Relaxed structures: P63/mmc Ti2AlC(0001) on Cmcm ZrTe5(010)

14 cells of Ti2AlC(0001) on 2 of ZrTe5(010), with [5-4-10] along [100]; the film is strained by −0.5% and −2.2% in the plane and +0.8% along its normal. The learned potential PET-MAD placed the film on the substrate, for up to three pairs of terminations. DFT then relaxed up to 6 Å on each side of the interface, with the rest of the substrate held and the rest of the film rigid, and the same atoms of each slab alone.

The interface (28 Al, 28 C, 40 Te, 56 Ti and 8 Zr atoms), relaxed in r2SCAN+rVV10:
160
Lattice="8.0318 0 0 0 13.6843 0 0 0 40.32" pbc="T T F"
Te 2.003 2.036 6.799
Te 6.019 2.036 6.799
Te 2 4.793 6.79
Te 6.016 4.793 6.79
Te 4.014 10.272 8.195
Te 8.03 10.272 8.195
Zr 4.009 3.423 8.487
Zr 8.025 3.423 8.487
Te 2.003 7.713 8.884
Te 6.019 7.713 8.884
Te 2.001 12.814 8.886
Te 6.017 12.814 8.886
Te 4.013 0.89 10.065
Te 8.029 0.89 10.065
Te 4.011 5.956 10.06
Te 8.026 5.956 10.06
Zr 2.009 10.264 10.426
Zr 6.025 10.264 10.426
Te 2.003 3.431 10.712
Te 6.019 3.431 10.712
Te 0 8.884 12.115
Te 4.016 8.884 12.115
Te 0 11.642 12.115
Te 4.016 11.642 12.115
Te 0 2.042 14.169
Te 4.016 2.042 14.169
Te 0 4.8 14.169
Te 4.016 4.8 14.169
Zr 2.004 3.409 15.707
Zr 6.019 3.388 15.719
Te 2 10.16 16.473
Te 5.986 10.2 16.507
Te 0.015 12.397 16.691
Te 7.958 7.257 16.914
Te 4.034 8 16.934
Te 3.964 13.036 16.857
Te 5.98 1.245 17.58
Te 1.974 1.331 17.573
Te 1.929 5.401 17.717
Te 5.984 5.312 17.759
Zr 0.029 10.205 18.709
Zr 3.981 10.338 18.805
Te 1.914 8.344 19.97
Te 6.135 8.336 19.997
Te 6.11 12.115 19.972
Te 1.922 12.273 19.98
Te 7.911 2.747 20.077
Te 3.819 3.479 20.098
Ti 7.19 1.053 22.174
Ti 1.501 3.033 22.21
Ti 6.603 3.987 22.187
Ti 0.871 5.951 22.182
Ti 6.013 6.893 22.25
Ti 3.217 7.908 22.243
Ti 0.264 8.876 22.169
Ti 5.463 9.896 22.18
Ti 2.583 10.771 22.2
Ti 7.801 11.806 22.173
Ti 4.868 12.792 22.239
Ti 2.022 0.078 22.255
Ti 4.304 2.019 22.281
Ti 3.758 4.978 22.293
C 0.862 1.397 23.332
C 6.048 2.354 23.329
C 0.307 4.319 23.318
C 2.566 6.286 23.335
C 7.755 7.238 23.314
C 7.176 10.192 23.304
C 4.298 11.163 23.337
C 6.609 13.098 23.332
C 3.72 0.393 23.377
C 3.195 3.34 23.436
C 5.463 5.279 23.382
C 4.912 8.231 23.364
C 2.018 9.176 23.368
C 1.459 12.125 23.37
Ti 5.467 0.72 24.532
Ti 2.579 1.702 24.549
Ti 7.759 2.692 24.505
Ti 2.006 4.652 24.532
Ti 7.192 5.613 24.523
Ti 1.429 7.572 24.515
Ti 6.616 8.558 24.507
Ti 3.745 9.528 24.523
Ti 0.863 10.495 24.505
Ti 6.042 11.479 24.509
Ti 3.162 12.445 24.536
Ti 0.287 13.432 24.51
Ti 4.917 3.652 24.556
Ti 4.304 6.601 24.553
Al 2.01 0.063 26.802
Al 7.174 1.04 26.802
Al 4.305 2.018 26.802
Al 1.437 2.995 26.802
Al 6.6 3.973 26.802
Al 3.732 4.95 26.802
Al 0.863 5.928 26.802
Al 6.026 6.905 26.802
Al 3.158 7.883 26.802
Al 0.289 8.86 26.802
Al 5.453 9.838 26.802
Al 2.584 10.815 26.802
Al 7.747 11.792 26.802
Al 4.879 12.77 26.802
Ti 5.459 0.715 29.061
Ti 2.591 1.692 29.061
Ti 7.754 2.67 29.061
Ti 4.886 3.647 29.061
Ti 2.017 4.624 29.061
Ti 7.181 5.602 29.061
Ti 4.312 6.579 29.061
Ti 1.444 7.557 29.061
Ti 6.607 8.534 29.061
Ti 3.738 9.512 29.061
Ti 0.87 10.489 29.061
Ti 6.033 11.467 29.061
Ti 3.165 12.444 29.061
Ti 0.296 13.421 29.061
C 3.74 0.389 30.219
C 0.872 1.366 30.219
C 6.035 2.344 30.219
C 3.166 3.321 30.219
C 0.298 4.298 30.219
C 5.461 5.276 30.219
C 2.593 6.253 30.219
C 7.756 7.231 30.219
C 4.887 8.208 30.219
C 2.019 9.186 30.219
C 7.182 10.163 30.219
C 4.314 11.141 30.219
C 1.445 12.118 30.219
C 6.609 13.095 30.219
Ti 2.021 0.065 31.389
Ti 7.184 1.043 31.389
Ti 4.315 2.02 31.389
Ti 1.447 2.998 31.389
Ti 6.61 3.975 31.389
Ti 3.742 4.953 31.389
Ti 0.873 5.93 31.389
Ti 6.037 6.908 31.389
Ti 3.168 7.885 31.389
Ti 0.299 8.863 31.389
Ti 5.463 9.84 31.389
Ti 2.594 10.817 31.389
Ti 7.758 11.795 31.389
Ti 4.889 12.772 31.389
Al 5.48 0.724 33.637
Al 2.611 1.701 33.637
Al 7.774 2.679 33.637
Al 4.906 3.656 33.637
Al 2.038 4.633 33.637
Al 7.201 5.611 33.637
Al 4.332 6.588 33.637
Al 1.464 7.566 33.637
Al 6.627 8.543 33.637
Al 3.759 9.521 33.637
Al 0.89 10.498 33.637
Al 6.053 11.476 33.637
Al 3.185 12.453 33.637
Al 0.316 13.43 33.637

The strained slab of P63/mmc Ti2AlC(0001) alone (28 Al, 28 C and 56 Ti atoms), relaxed in r2SCAN+rVV10:
112
Lattice="8.0318 0 0 0 13.6843 0 0 0 25.6" pbc="T T F"
Ti 1.971 0.041 7.082
Ti 7.134 1.018 7.082
Ti 4.265 1.996 7.082
Ti 1.397 2.973 7.082
Ti 6.56 3.951 7.082
Ti 3.692 4.928 7.082
Ti 0.823 5.905 7.082
Ti 5.987 6.883 7.082
Ti 3.118 7.861 7.082
Ti 0.249 8.838 7.082
Ti 5.413 9.815 7.082
Ti 2.544 10.793 7.082
Ti 7.708 11.77 7.082
Ti 4.839 12.748 7.082
C 3.691 0.365 8.22
C 0.823 1.342 8.221
C 5.986 2.32 8.22
C 3.118 3.297 8.22
C 0.249 4.274 8.221
C 5.412 5.252 8.22
C 2.544 6.229 8.22
C 7.707 7.207 8.221
C 4.839 8.184 8.22
C 1.97 9.162 8.221
C 7.133 10.139 8.22
C 4.265 11.117 8.22
C 1.397 12.094 8.22
C 6.56 13.072 8.22
Ti 5.411 0.689 9.399
Ti 2.543 1.666 9.399
Ti 7.706 2.643 9.399
Ti 4.838 3.621 9.399
Ti 1.969 4.598 9.399
Ti 7.133 5.576 9.399
Ti 4.264 6.553 9.399
Ti 1.396 7.531 9.399
Ti 6.559 8.508 9.399
Ti 3.69 9.486 9.399
Ti 0.822 10.463 9.399
Ti 5.985 11.44 9.399
Ti 3.117 12.418 9.399
Ti 0.248 13.395 9.399
Al 1.964 0.03 11.681
Al 7.127 1.008 11.681
Al 4.258 1.985 11.681
Al 1.39 2.963 11.681
Al 6.553 3.94 11.681
Al 3.685 4.918 11.681
Al 0.816 5.895 11.681
Al 5.979 6.873 11.681
Al 3.111 7.85 11.681
Al 0.242 8.828 11.681
Al 5.406 9.805 11.681
Al 2.537 10.783 11.681
Al 7.7 11.76 11.681
Al 4.832 12.737 11.681
Ti 5.412 0.682 13.939
Ti 2.544 1.66 13.939
Ti 7.707 2.637 13.939
Ti 4.839 3.615 13.939
Ti 1.97 4.592 13.939
Ti 7.134 5.569 13.939
Ti 4.265 6.547 13.939
Ti 1.397 7.524 13.939
Ti 6.56 8.502 13.939
Ti 3.691 9.479 13.939
Ti 0.823 10.457 13.939
Ti 5.986 11.434 13.939
Ti 3.118 12.412 13.939
Ti 0.249 13.389 13.939
C 3.693 0.356 15.097
C 0.825 1.334 15.097
C 5.988 2.311 15.097
C 3.119 3.288 15.097
C 0.251 4.266 15.097
C 5.414 5.243 15.097
C 2.546 6.221 15.097
C 7.709 7.198 15.097
C 4.84 8.176 15.097
C 1.972 9.153 15.097
C 7.135 10.131 15.097
C 4.267 11.108 15.097
C 1.398 12.085 15.097
C 6.562 13.063 15.097
Ti 1.974 0.033 16.268
Ti 7.137 1.01 16.268
Ti 4.269 1.988 16.268
Ti 1.4 2.965 16.268
Ti 6.563 3.943 16.268
Ti 3.695 4.92 16.268
Ti 0.826 5.898 16.268
Ti 5.99 6.875 16.268
Ti 3.121 7.853 16.268
Ti 0.253 8.83 16.268
Ti 5.416 9.807 16.268
Ti 2.547 10.785 16.268
Ti 7.711 11.762 16.268
Ti 4.842 12.74 16.268
Al 5.433 0.691 18.515
Al 2.564 1.669 18.515
Al 7.728 2.646 18.515
Al 4.859 3.623 18.515
Al 1.991 4.601 18.515
Al 7.154 5.578 18.515
Al 4.285 6.556 18.515
Al 1.417 7.533 18.515
Al 6.58 8.511 18.515
Al 3.712 9.488 18.515
Al 0.843 10.466 18.515
Al 6.006 11.443 18.515
Al 3.138 12.421 18.515
Al 0.27 13.398 18.515
